Relaxed structures from a DFT study of the reaction O-H* + AlCl3 → O-AlCl2* + HCl (first ligand exchange) on α-cristobalite SiO2(101) with 4.9 single silanols per nm²

They can include metastable forms and reference structures, such as a clean host or a free molecule. Learned potentials proposed many of the starting structures, and made any amorphous part.

A slab (H16O64Si32), relaxed in r2SCAN+rVV10 with the first 40 atoms held:
112
Lattice="12.8567 0 0 -2.0524 12.6918 0 0 0 25" pbc="T T F"
H 7.08 2.814 6
H 3.353 5.987 6
H -0.375 9.16 6
H 8.755 12.333 6
H 1.73 0.184 6.474
H 10.859 3.357 6.474
H 7.132 6.53 6.474
H 3.405 9.703 6.474
O 5.86 1.102 7.332
O 2.133 4.275 7.332
O 11.262 7.448 7.332
O 7.535 10.621 7.332
Si 6.589 2.542 7.355
Si 2.862 5.715 7.355
Si -0.866 8.888 7.355
Si 8.264 12.061 7.355
Si 2.254 0.295 7.843
O 9.267 0.518 7.774
Si 11.383 3.467 7.843
O 5.539 3.691 7.774
Si 7.656 6.64 7.843
O 1.812 6.864 7.774
Si 3.929 9.813 7.843
O 10.941 10.037 7.774
O 0 2.816 7.898
O 9.129 5.989 7.898
O 5.402 9.162 7.898
O 1.675 12.335 7.898
Si 5.232 0.017 8.345
O 2.383 1.84 8.29
Si 1.505 3.19 8.345
O 11.512 5.013 8.29
Si 10.634 6.363 8.345
O 7.785 8.186 8.29
Si 6.907 9.536 8.345
O 4.058 11.358 8.29
O 7.806 2.577 8.414
O 4.078 5.75 8.414
O 0.351 8.923 8.414
O 9.481 12.096 8.414
Si 9.105 1.719 8.853
O 10.407 2.675 8.864
Si 5.378 4.892 8.854
O 6.68 5.848 8.863
Si 1.65 8.065 8.854
O 2.952 9.021 8.863
Si 10.78 11.238 8.854
O -0.775 12.194 8.863
O 5.248 0.658 9.824
O 1.52 3.831 9.824
O 10.65 7.005 9.824
O 6.923 10.178 9.823
O 8.915 1.148 10.353
O 5.188 4.321 10.354
O 1.461 7.494 10.354
O 10.59 10.666 10.353
O 0.043 2.188 11.243
O 9.173 5.361 11.242
O 5.445 8.534 11.242
O 1.717 11.707 11.242
Si 4.564 0.428 11.261
Si 0.837 3.601 11.261
Si 9.966 6.773 11.262
Si 6.239 9.947 11.261
O 3.555 1.646 11.584
O -0.173 4.818 11.585
O 8.956 7.991 11.585
O 5.229 11.164 11.584
Si 9.372 1.369 11.893
Si 5.645 4.542 11.893
Si 1.918 7.715 11.893
Si 11.047 10.887 11.893
O 10.843 0.765 12.158
O 7.115 3.937 12.158
O 3.388 7.111 12.159
O -0.339 10.283 12.159
O 9.488 2.937 12.258
O 5.76 6.11 12.258
O 2.033 9.284 12.258
O -1.694 12.456 12.258
O 5.72 0.446 12.393
Si 12.391 1.145 12.384
O 1.993 3.62 12.394
Si 8.663 4.318 12.383
O 11.123 6.793 12.393
Si 4.936 7.491 12.383
O 7.395 9.966 12.393
Si 1.208 10.664 12.383
Si 3.318 2.759 12.741
Si -0.409 5.932 12.741
Si 8.72 9.104 12.741
Si 4.993 12.277 12.74
O 8.312 0.586 12.833
O 4.585 3.76 12.834
O 0.858 6.933 12.834
O 9.987 10.106 12.834
O -0.227 1.827 13.844
O 8.902 5.001 13.844
O 5.176 8.175 13.843
O 1.447 11.348 13.844
H 0.679 1.782 14.18
O 2.968 2.026 14.152
H 9.807 4.955 14.181
O -0.759 5.2 14.153
H 6.082 8.129 14.179
O 8.369 8.372 14.152
H 2.352 11.301 14.181
O 4.644 11.544 14.152
H 3.359 1.162 14.32
H -0.366 4.337 14.322
H 8.76 7.508 14.32
H 5.033 10.679 14.319

A slab (AlCl3H16O64Si32), relaxed in r2SCAN+rVV10 with the first 40 atoms held:
116
Lattice="12.8567 0 0 -2.0524 12.6918 0 0 0 25" pbc="T T F"
H 7.08 2.814 6
H 3.353 5.987 6
H -0.375 9.16 6
H 8.755 12.333 6
H 1.73 0.184 6.474
H 10.859 3.357 6.474
H 7.132 6.53 6.474
H 3.405 9.703 6.474
O 5.86 1.102 7.332
O 2.133 4.275 7.332
O 11.262 7.448 7.332
O 7.535 10.621 7.332
Si 6.589 2.542 7.355
Si 2.862 5.715 7.355
Si -0.866 8.888 7.355
Si 8.264 12.061 7.355
Si 2.254 0.295 7.843
O 9.267 0.518 7.774
Si 11.383 3.467 7.843
O 5.539 3.691 7.774
Si 7.656 6.64 7.843
O 1.812 6.864 7.774
Si 3.929 9.813 7.843
O 10.941 10.037 7.774
O 0 2.816 7.898
O 9.129 5.989 7.898
O 5.402 9.162 7.898
O 1.675 12.335 7.898
Si 5.232 0.017 8.345
O 2.383 1.84 8.29
Si 1.505 3.19 8.345
O 11.512 5.013 8.29
Si 10.634 6.363 8.345
O 7.785 8.186 8.29
Si 6.907 9.536 8.345
O 4.058 11.358 8.29
O 7.806 2.577 8.414
O 4.078 5.75 8.414
O 0.351 8.923 8.414
O 9.481 12.096 8.414
Si 9.107 1.72 8.854
O 10.408 2.675 8.865
Si 5.379 4.895 8.858
O 6.683 5.847 8.862
Si 1.649 8.066 8.854
O 2.954 9.019 8.864
Si 10.775 11.236 8.851
O -0.775 12.188 8.865
O 5.233 0.629 9.842
O 1.527 3.818 9.829
O 10.659 7 9.825
O 6.968 10.188 9.813
O 10.527 10.65 10.333
O 8.921 1.15 10.358
O 5.195 4.37 10.376
O 1.45 7.507 10.356
O 0.11 2.121 11.248
O 9.254 5.289 11.235
O 5.515 8.458 11.151
Si 6.296 9.874 11.231
Si 4.566 0.378 11.292
Si 0.873 3.551 11.277
Si 10.006 6.725 11.269
O 1.693 11.678 11.26
O -0.157 4.749 11.618
O 8.961 7.906 11.615
O 5.236 11.052 11.565
O 3.615 1.618 11.675
Si 9.416 1.333 11.892
Si 5.673 4.559 11.916
Si 1.925 7.7 11.893
Si 11.041 10.813 11.859
O -0.352 10.157 12.003
O 10.887 0.731 12.127
O 7.148 3.951 12.135
O 3.415 7.113 12.097
O 9.489 2.883 12.319
Si 4.953 7.5 12.34
O 2.031 9.256 12.317
O -1.666 12.371 12.256
O 5.762 0.324 12.393
Si 12.444 1.076 12.383
O 2.034 3.584 12.398
Si 8.699 4.289 12.393
O 5.779 6.118 12.353
O 11.172 6.76 12.388
O 7.423 9.904 12.382
Si 1.153 10.616 12.371
Si 5.056 12.204 12.667
O 8.368 0.491 12.815
Si 3.365 2.759 12.805
Si -0.375 5.885 12.756
O 0.906 6.871 12.834
Si 8.739 9.033 12.76
O 10.008 10.031 12.829
O 4.633 3.763 12.856
O 5.148 8.354 13.734
O -0.186 1.744 13.847
O 8.924 5.004 13.839
O 1.278 11.365 13.792
H 4.925 10.334 13.96
O 4.87 11.31 14.096
H 0.698 1.657 14.227
O 3.011 2.118 14.246
H 9.813 4.933 14.212
O -0.737 5.189 14.181
H 5.987 8.217 14.197
O 8.373 8.328 14.175
H 8.72 7.445 14.344
H -0.304 4.359 14.405
H 1.584 10.91 14.591
H 3.686 1.601 14.707
Cl 5.863 1.094 15.641
Al 4.447 11.773 15.866
Cl 2.906 10.379 16.325
Cl 6.214 11.482 16.947

A slab (AlCl3H16O64Si32), relaxed in r2SCAN+rVV10 with the first 40 atoms held:
116
Lattice="12.8567 0 0 -2.0524 12.6918 0 0 0 25" pbc="T T F"
H 7.08 2.814 6
H 3.353 5.987 6
H -0.375 9.16 6
H 8.755 12.333 6
H 1.73 0.184 6.474
H 10.859 3.357 6.474
H 7.132 6.53 6.474
H 3.405 9.703 6.474
O 5.86 1.102 7.332
O 2.133 4.275 7.332
O 11.262 7.448 7.332
O 7.535 10.621 7.332
Si 6.589 2.542 7.355
Si 2.862 5.715 7.355
Si -0.866 8.888 7.355
Si 8.264 12.061 7.355
Si 2.254 0.295 7.843
O 9.267 0.518 7.774
Si 11.383 3.467 7.843
O 5.539 3.691 7.774
Si 7.656 6.64 7.843
O 1.812 6.864 7.774
Si 3.929 9.813 7.843
O 10.941 10.037 7.774
O 0 2.816 7.898
O 9.129 5.989 7.898
O 5.402 9.162 7.898
O 1.675 12.335 7.898
Si 5.232 0.017 8.345
O 2.383 1.84 8.29
Si 1.505 3.19 8.345
O 11.512 5.013 8.29
Si 10.634 6.363 8.345
O 7.785 8.186 8.29
Si 6.907 9.536 8.345
O 4.058 11.358 8.29
O 7.806 2.577 8.414
O 4.078 5.75 8.414
O 0.351 8.923 8.414
O 9.481 12.096 8.414
Si 1.651 8.063 8.847
Si 9.101 1.717 8.854
O 10.406 2.67 8.864
Si 5.38 4.893 8.853
O 6.68 5.851 8.861
O 2.948 9.026 8.864
Si 10.784 11.237 8.854
O -0.774 12.197 8.862
O 5.217 0.68 9.815
O 1.519 3.826 9.826
O 10.635 7.005 9.827
O 6.941 10.192 9.814
O 8.87 1.136 10.345
O 1.468 7.469 10.338
O 5.205 4.327 10.354
O 10.654 10.642 10.354
O 5.434 8.565 11.215
Si 6.241 9.967 11.242
Si 4.558 0.522 11.271
O -0.011 2.268 11.284
Si 0.84 3.645 11.276
O 9.208 5.368 11.296
Si 9.978 6.793 11.285
O 1.704 11.796 11.313
O 5.227 11.191 11.534
O 3.57 1.736 11.621
O -0.138 4.897 11.571
O 8.967 8.012 11.615
Si 9.372 1.34 11.873
Si 5.681 4.577 11.885
Si 1.946 7.709 11.865
Si 11.063 10.924 11.899
O 10.84 0.712 12.059
O 3.414 7.116 12.139
O 2.067 9.304 12.146
O 9.496 2.904 12.238
O 7.138 3.947 12.153
O 5.815 6.152 12.216
O -1.672 12.502 12.176
O -0.32 10.331 12.263
Si 1.239 10.655 12.341
O 5.749 0.515 12.363
Si 12.365 1.157 12.364
O 1.996 3.666 12.403
Si 8.691 4.296 12.407
O 11.147 6.844 12.403
Si 4.962 7.511 12.361
O 7.384 9.983 12.385
Si -0.383 5.984 12.749
Si 8.723 9.149 12.748
Si 4.985 12.294 12.694
O 8.334 0.548 12.847
Si 3.336 2.849 12.795
O 4.607 3.85 12.844
O 0.883 6.992 12.841
O 9.986 10.157 12.821
O 12.554 1.796 13.839
O 5.186 8.205 13.816
O 8.921 4.911 13.89
O 1.693 11.231 13.87
H 2.684 11.344 13.957
O 4.483 11.508 14.046
O 3.024 2.177 14.22
H 9.825 4.886 14.229
O -0.727 5.251 14.156
H 6.07 8.124 14.198
O 8.365 8.482 14.185
H 4.908 10.677 14.293
H -0.209 4.482 14.417
H 0.223 1.289 14.471
H 8.96 7.831 14.566
H 3.676 1.759 14.795
Cl -1.076 11.834 15.374
Al 0.963 11.306 15.6
Cl 4.234 0.143 16.431
Cl 1.277 9.371 16.351

A slab (AlCl3H16O64Si32), relaxed in r2SCAN+rVV10 with the first 40 atoms held:
116
Lattice="12.8567 0 0 -2.0524 12.6918 0 0 0 25" pbc="T T F"
H 7.08 2.814 6
H 3.353 5.987 6
H -0.375 9.16 6
H 8.755 12.333 6
H 1.73 0.184 6.474
H 10.859 3.357 6.474
H 7.132 6.53 6.474
H 3.405 9.703 6.474
O 5.86 1.102 7.332
O 2.133 4.275 7.332
O 11.262 7.448 7.332
O 7.535 10.621 7.332
Si 6.589 2.542 7.355
Si 2.862 5.715 7.355
Si -0.866 8.888 7.355
Si 8.264 12.061 7.355
Si 2.254 0.295 7.843
O 9.267 0.518 7.774
Si 11.383 3.467 7.843
O 5.539 3.691 7.774
Si 7.656 6.64 7.843
O 1.812 6.864 7.774
Si 3.929 9.813 7.843
O 10.941 10.037 7.774
O 0 2.816 7.898
O 9.129 5.989 7.898
O 5.402 9.162 7.898
O 1.675 12.335 7.898
Si 5.232 0.017 8.345
O 2.383 1.84 8.29
Si 1.505 3.19 8.345
O 11.512 5.013 8.29
Si 10.634 6.363 8.345
O 7.785 8.186 8.29
Si 6.907 9.536 8.345
O 4.058 11.358 8.29
O 7.806 2.577 8.414
O 4.078 5.75 8.414
O 0.351 8.923 8.414
O 9.481 12.096 8.414
Si 1.649 8.061 8.845
Si 9.102 1.719 8.853
O 10.408 2.671 8.864
Si 5.38 4.892 8.851
O 6.679 5.851 8.861
O 2.947 9.024 8.866
Si 10.786 11.237 8.857
O -0.773 12.198 8.863
O 5.215 0.684 9.811
O 1.53 3.834 9.821
O 10.656 7.016 9.819
O 6.9 10.187 9.823
O 5.211 4.304 10.344
O 1.445 7.443 10.321
O 8.884 1.153 10.352
O 10.668 10.651 10.364
Si 4.578 0.524 11.275
O 0.035 2.243 11.266
Si 0.856 3.637 11.27
O 9.203 5.385 11.258
Si 9.989 6.801 11.269
O 5.447 8.578 11.297
Si 6.251 9.978 11.285
O 1.751 11.783 11.334
O 3.565 1.718 11.629
O -0.144 4.868 11.571
O 8.986 8.023 11.594
O 5.239 11.201 11.618
Si 1.95 7.666 11.84
Si 9.403 1.381 11.872
Si 5.697 4.564 11.87
Si 11.085 10.916 11.911
O 10.864 0.739 12.064
O 7.159 3.937 12.14
O 3.415 7.053 12.075
O 2.082 9.262 12.107
O 9.541 2.946 12.23
O 5.832 6.139 12.181
O -1.658 12.492 12.21
O 5.785 0.56 12.344
O -0.29 10.335 12.27
Si 1.277 10.62 12.331
Si 12.394 1.159 12.365
O 2.012 3.671 12.398
Si 8.705 4.322 12.382
O 11.153 6.829 12.394
Si 4.945 7.473 12.381
O 7.434 10.008 12.383
Si -0.383 5.962 12.743
Si 5.023 12.353 12.728
Si 3.349 2.849 12.788
O 4.631 3.832 12.836
O 0.889 6.963 12.833
Si 8.748 9.138 12.75
O 10.021 10.137 12.838
O 8.363 0.62 12.864
O -0.277 1.821 13.834
O 8.935 4.973 13.855
O 5.048 8.054 13.882
O 1.787 11.135 13.869
H 2.782 11.195 13.921
O -0.733 5.226 14.148
O 4.602 11.569 14.105
O 3.036 2.19 14.224
H 9.838 4.931 14.199
H 5.918 8.248 14.248
O 8.402 8.43 14.167
H 0.343 1.384 14.434
H -0.264 4.413 14.368
H 8.796 7.575 14.366
H 3.712 1.791 14.785
H 4.54 12.064 14.931
Cl -0.873 11.971 15.427
Al 1.13 11.336 15.611
Cl 4.543 0.169 16.283
Cl 1.411 9.479 16.53

A slab (AlCl3H16O64Si32), relaxed in r2SCAN+rVV10 with the first 40 atoms held:
116
Lattice="12.8567 0 0 -2.0524 12.6918 0 0 0 25" pbc="T T F"
H 7.08 2.814 6
H 3.353 5.987 6
H -0.375 9.16 6
H 8.755 12.333 6
H 1.73 0.184 6.474
H 10.859 3.357 6.474
H 7.132 6.53 6.474
H 3.405 9.703 6.474
O 5.86 1.102 7.332
O 2.133 4.275 7.332
O 11.262 7.448 7.332
O 7.535 10.621 7.332
Si 6.589 2.542 7.355
Si 2.862 5.715 7.355
Si -0.866 8.888 7.355
Si 8.264 12.061 7.355
Si 2.254 0.294 7.843
O 9.266 0.518 7.774
Si 11.383 3.467 7.843
O 5.539 3.691 7.774
Si 7.656 6.64 7.843
O 1.812 6.864 7.774
Si 3.929 9.813 7.843
O 10.942 10.037 7.774
O 0 2.816 7.898
O 9.129 5.989 7.898
O 5.402 9.162 7.898
O 1.675 12.335 7.898
Si 5.232 0.017 8.345
O 2.383 1.84 8.29
Si 1.505 3.19 8.345
O 11.512 5.013 8.29
Si 10.634 6.363 8.345
O 7.785 8.186 8.29
Si 6.907 9.536 8.345
O 4.058 11.358 8.29
O 7.806 2.577 8.414
O 4.078 5.75 8.414
O 0.351 8.923 8.414
O 9.48 12.096 8.414
Si 1.644 8.065 8.85
Si 10.777 11.237 8.849
Si 9.107 1.72 8.855
O 10.409 2.674 8.865
Si 5.377 4.896 8.861
O 6.683 5.847 8.863
O 2.955 9.014 8.867
O -0.774 12.189 8.864
O 5.245 0.619 9.847
O 1.538 3.828 9.823
O 10.657 7.006 9.821
O 6.987 10.156 9.828
O 1.4 7.495 10.34
O 10.542 10.656 10.332
O 8.925 1.155 10.363
O 5.185 4.386 10.385
O 0.128 2.114 11.221
O 9.257 5.294 11.229
O 5.524 8.457 11.206
Si 4.597 0.356 11.303
Si 0.886 3.545 11.268
Si 10.011 6.73 11.269
Si 6.339 9.856 11.261
O 1.742 11.645 11.276
O -0.154 4.728 11.619
O 8.972 7.909 11.631
O 5.291 11.055 11.57
O 3.63 1.582 11.687
Si 9.431 1.347 11.892
Si 5.662 4.559 11.928
Si 1.903 7.657 11.866
Si 11.065 10.827 11.853
O 3.387 7.028 11.996
O -0.33 10.161 11.993
O 10.904 0.745 12.116
O 7.145 3.966 12.123
O -1.635 12.386 12.247
O 9.491 2.897 12.319
Si 4.893 7.481 12.331
O 2.04 9.206 12.308
O 5.796 0.312 12.404
Si 12.463 1.083 12.367
O 2.05 3.568 12.386
Si 8.695 4.302 12.387
O 5.738 6.111 12.408
O 11.184 6.749 12.378
O 7.447 9.864 12.426
Si 1.182 10.58 12.371
Si 5.098 12.202 12.673
O 8.394 0.506 12.828
Si 3.369 2.732 12.804
Si -0.38 5.859 12.758
O 0.908 6.838 12.839
Si 8.795 9.026 12.802
O 10.027 10.069 12.823
O 4.639 3.732 12.862
O 4.978 8.398 13.695
O -0.168 1.769 13.824
O 8.893 5.022 13.833
O 1.323 11.3 13.808
H 5.009 10.319 13.927
O 4.938 11.291 14.095
H 0.715 1.679 14.209
O 2.994 2.094 14.242
H 9.785 5.007 14.205
O -0.749 5.158 14.177
O 8.651 8.336 14.249
H 8.541 7.38 14.29
H -0.371 4.293 14.367
H 4.61 8.064 14.52
H 1.612 10.802 14.585
H 3.633 1.519 14.685
Cl 5.665 0.876 15.774
Al 4.464 11.631 15.87
Cl 3.073 10.031 16.185
Cl 6.209 11.453 17.002

A slab (AlCl2H15O64Si32), relaxed in r2SCAN+rVV10 with the first 40 atoms held:
114
Lattice="12.8567 0 0 -2.0524 12.6918 0 0 0 25" pbc="T T F"
H 7.08 2.814 6
H 3.353 5.987 6
H -0.375 9.16 6
H 8.755 12.333 6
H 1.73 0.184 6.474
H 10.859 3.357 6.474
H 7.132 6.53 6.474
H 3.405 9.703 6.474
O 5.86 1.102 7.332
O 2.133 4.275 7.332
O 11.262 7.448 7.332
O 7.535 10.621 7.332
Si 6.589 2.542 7.355
Si 2.862 5.715 7.355
Si -0.866 8.888 7.355
Si 8.264 12.061 7.355
Si 2.254 0.295 7.843
O 9.267 0.518 7.774
Si 11.383 3.467 7.843
O 5.539 3.691 7.774
Si 7.656 6.64 7.843
O 1.812 6.864 7.774
Si 3.929 9.813 7.843
O 10.941 10.037 7.774
O 0 2.816 7.898
O 9.129 5.989 7.898
O 5.402 9.162 7.898
O 1.675 12.335 7.898
Si 5.232 0.017 8.345
O 2.383 1.84 8.29
Si 1.505 3.19 8.345
O 11.512 5.013 8.29
Si 10.634 6.363 8.345
O 7.785 8.186 8.29
Si 6.907 9.536 8.345
O 4.058 11.358 8.29
O 7.806 2.577 8.414
O 4.078 5.75 8.414
O 0.351 8.923 8.414
O 9.481 12.096 8.414
Si 1.644 8.062 8.846
Si 9.106 1.719 8.857
O 10.408 2.673 8.866
Si 5.377 4.896 8.86
O 6.683 5.846 8.863
O 2.952 9.014 8.866
Si 10.784 11.237 8.855
O -0.776 12.199 8.86
O 5.228 0.655 9.831
O 1.525 3.839 9.816
O 10.64 7.002 9.825
O 6.977 10.16 9.828
O 1.394 7.453 10.317
O 8.912 1.154 10.366
O 5.183 4.381 10.382
O 10.629 10.661 10.354
O 0.052 2.177 11.218
Si 0.838 3.594 11.249
O 5.495 8.482 11.207
O 1.709 11.694 11.25
Si 4.544 0.414 11.272
O 9.211 5.329 11.256
Si 9.98 6.759 11.273
Si 6.308 9.88 11.258
O 5.267 11.095 11.542
O -0.186 4.797 11.575
O 8.958 7.961 11.617
O 3.575 1.638 11.658
Si 1.891 7.664 11.839
Si 9.388 1.354 11.905
Si 5.636 4.578 11.929
Si 11.085 10.886 11.896
O 3.367 7.027 12.008
O 10.862 0.768 12.157
O 7.109 3.974 12.161
O 2.046 9.229 12.181
O -0.311 10.274 12.197
O -1.663 12.46 12.244
O 9.445 2.909 12.318
Si 4.871 7.5 12.336
O 5.747 0.392 12.377
Si 12.418 1.142 12.374
O 1.993 3.618 12.375
Si 8.661 4.32 12.407
O 5.728 6.133 12.383
O 11.147 6.787 12.389
O 7.414 9.9 12.428
Si 1.252 10.625 12.401
Si 5.024 12.234 12.641
Si -0.405 5.903 12.743
O 8.344 0.504 12.836
Si 3.313 2.781 12.787
O 0.877 6.889 12.829
Si 8.778 9.077 12.789
O 9.997 10.134 12.817
O 4.59 3.77 12.858
O 4.972 8.4 13.7
O -0.199 1.84 13.826
O 1.668 11.231 13.819
O 8.873 5.022 13.859
H 5.005 10.436 14.045
O 4.626 11.343 14.036
O -0.755 5.164 14.148
H 0.699 1.78 14.183
O 2.913 2.14 14.216
H 9.777 5.037 14.203
O 8.653 8.389 14.24
H -0.397 4.282 14.297
H 8.495 7.441 14.288
H 4.464 8.17 14.488
H 3.555 1.631 14.737
Al 2.95 11.336 14.945
Cl 5.021 0.501 15.97
Cl 3.208 9.597 16.132

A slab (AlCl2H15O64Si32), relaxed in r2SCAN+rVV10 with the first 40 atoms held:
114
Lattice="12.8567 0 0 -2.0524 12.6918 0 0 0 25" pbc="T T F"
H 7.08 2.814 6
H 3.353 5.987 6
H -0.375 9.16 6
H 8.755 12.333 6
H 1.73 0.184 6.474
H 10.859 3.357 6.474
H 7.132 6.53 6.474
H 3.405 9.703 6.474
O 5.86 1.102 7.332
O 2.133 4.275 7.332
O 11.262 7.448 7.332
O 7.535 10.621 7.332
Si 6.589 2.542 7.355
Si 2.862 5.715 7.355
Si -0.866 8.888 7.355
Si 8.264 12.061 7.355
Si 2.254 0.295 7.843
O 9.267 0.518 7.774
Si 11.383 3.467 7.843
O 5.539 3.691 7.774
Si 7.656 6.64 7.843
O 1.812 6.864 7.774
Si 3.929 9.813 7.843
O 10.941 10.037 7.774
O 0 2.816 7.898
O 9.129 5.989 7.898
O 5.402 9.162 7.898
O 1.675 12.335 7.898
Si 5.232 0.017 8.345
O 2.383 1.84 8.29
Si 1.505 3.19 8.345
O 11.512 5.013 8.29
Si 10.634 6.363 8.345
O 7.785 8.186 8.29
Si 6.907 9.536 8.345
O 4.058 11.358 8.29
O 7.806 2.577 8.414
O 4.078 5.75 8.414
O 0.351 8.923 8.414
O 9.481 12.096 8.414
Si 9.105 1.718 8.857
O 10.407 2.673 8.866
Si 5.378 4.895 8.857
O 6.682 5.848 8.862
Si 1.649 8.063 8.85
O 2.952 9.02 8.863
Si 10.783 11.236 8.857
O -0.777 12.198 8.861
O 5.216 0.66 9.829
O 1.508 3.84 9.816
O 10.641 7.001 9.825
O 6.963 10.192 9.812
O 1.448 7.468 10.335
O 8.91 1.149 10.364
O 5.192 4.362 10.373
O 10.619 10.656 10.357
O 0.033 2.199 11.245
O 5.461 8.512 11.158
Si 6.262 9.916 11.226
Si 4.519 0.45 11.269
Si 0.818 3.618 11.252
O 9.198 5.341 11.262
Si 9.97 6.768 11.269
O 1.658 11.745 11.264
O 5.22 11.121 11.524
O 3.569 1.694 11.638
O -0.198 4.832 11.57
O 8.945 7.976 11.592
Si 9.373 1.351 11.906
Si 5.643 4.583 11.916
Si 1.912 7.716 11.867
Si 11.062 10.884 11.903
O 3.392 7.121 12.114
O 10.846 0.768 12.175
O 7.109 3.97 12.179
O 2.034 9.289 12.185
O -0.335 10.284 12.221
O -1.695 12.458 12.243
O 9.442 2.909 12.306
O 5.768 6.15 12.31
Si 4.929 7.525 12.34
O 5.722 0.424 12.374
Si 12.401 1.149 12.39
O 1.979 3.664 12.371
Si 8.662 4.319 12.411
O 11.127 6.813 12.397
O 7.383 9.95 12.386
Si 1.224 10.672 12.42
Si 4.987 12.25 12.639
Si -0.407 5.942 12.737
Si 8.719 9.097 12.744
O 8.32 0.506 12.832
Si 3.3 2.826 12.779
O 0.868 6.933 12.823
O 9.975 10.109 12.823
O 4.578 3.816 12.856
O 5.151 8.346 13.742
O -0.206 1.824 13.848
O 1.629 11.286 13.836
O 8.912 5.009 13.864
O 4.573 11.357 14.026
O -0.76 5.211 14.147
H 4.923 10.441 14.057
H 0.701 1.783 14.187
O 2.892 2.176 14.199
H 9.818 4.964 14.201
H 5.988 8.189 14.2
O 8.369 8.383 14.161
H -0.33 4.372 14.347
H 8.755 7.519 14.343
H 3.545 1.688 14.73
Al 2.906 11.422 14.973
Cl 5.062 0.657 15.871
Cl 3.141 9.789 16.267

A slab (AlCl2H15O64Si32), relaxed in r2SCAN+rVV10 with the first 40 atoms held:
114
Lattice="12.8567 0 0 -2.0524 12.6918 0 0 0 25" pbc="T T F"
H 7.08 2.814 6
H 3.353 5.987 6
H -0.375 9.16 6
H 8.755 12.333 6
H 1.73 0.184 6.474
H 10.859 3.357 6.474
H 7.132 6.53 6.474
H 3.405 9.703 6.474
O 5.86 1.102 7.332
O 2.133 4.275 7.332
O 11.262 7.448 7.332
O 7.535 10.621 7.332
Si 6.589 2.542 7.355
Si 2.862 5.715 7.355
Si -0.866 8.888 7.355
Si 8.264 12.061 7.355
Si 2.254 0.295 7.843
O 9.267 0.518 7.774
Si 11.383 3.467 7.843
O 5.539 3.691 7.774
Si 7.656 6.64 7.843
O 1.812 6.864 7.774
Si 3.929 9.813 7.843
O 10.941 10.037 7.774
O 0 2.816 7.898
O 9.129 5.989 7.898
O 5.402 9.162 7.898
O 1.675 12.335 7.898
Si 5.232 0.017 8.345
O 2.383 1.84 8.29
Si 1.505 3.19 8.345
O 11.512 5.013 8.29
Si 10.634 6.363 8.345
O 7.785 8.186 8.29
Si 6.907 9.536 8.345
O 4.058 11.358 8.29
O 7.806 2.577 8.414
O 4.078 5.75 8.414
O 0.351 8.923 8.414
O 9.481 12.096 8.414
Si 10.775 11.239 8.85
Si 9.105 1.716 8.857
O 10.405 2.675 8.862
Si 5.378 4.894 8.853
O 6.68 5.849 8.866
Si 1.654 8.067 8.855
O 2.955 9.021 8.863
O -0.775 12.188 8.863
O 5.26 0.632 9.838
O 1.521 3.83 9.825
O 10.615 6.999 9.831
O 6.979 10.187 9.803
O 8.916 1.13 10.349
O 10.533 10.67 10.341
O 5.169 4.365 10.367
O 1.504 7.506 10.368
O 0.036 2.201 11.25
O 5.442 8.587 11.219
Si 6.253 10.006 11.213
Si 4.588 0.427 11.29
Si 0.843 3.606 11.269
O 9.19 5.361 11.316
Si 9.966 6.78 11.293
O 1.639 11.768 11.266
O 5.236 11.224 11.435
O 3.642 1.7 11.595
O -0.148 4.838 11.596
O 8.943 7.99 11.634
Si 9.363 1.342 11.895
Si 5.643 4.569 11.902
Si 1.91 7.768 11.916
Si 11.024 10.892 11.866
O 7.1 3.946 12.137
O -0.377 10.234 12.057
O 10.844 0.752 12.15
O 9.462 2.911 12.25
O -1.68 12.457 12.23
O 5.767 6.155 12.274
O 3.4 7.211 12.253
Si 4.957 7.531 12.328
O 2.013 9.34 12.259
O 5.721 0.359 12.442
Si 12.39 1.14 12.378
O 2.001 3.613 12.398
Si 8.651 4.294 12.421
O 11.152 6.822 12.389
O 7.387 10.006 12.358
Si 1.137 10.695 12.371
Si 8.708 9.143 12.743
Si 5.019 12.196 12.731
O 8.311 0.547 12.831
Si 3.343 2.784 12.759
Si -0.393 5.95 12.753
O 0.871 6.961 12.846
O 9.971 10.143 12.844
O 4.572 3.837 12.863
O -0.229 1.804 13.845
O 5.387 8.27 13.812
O 1.302 11.394 13.826
O 8.792 4.894 13.913
H 6.329 8.074 14.038
O 4.876 11.251 14.008
O 8.351 8.376 14.135
H 0.673 1.752 14.191
O 3.011 2.033 14.161
O -0.726 5.23 14.168
H 3.415 1.171 14.316
H -0.389 4.342 14.322
H 9.67 5.102 14.25
H 1.709 10.853 14.52
H 8.235 8.893 14.944
Al 4.877 9.786 14.879
Cl 2.95 9.236 15.579
Cl 6.424 9.684 16.331
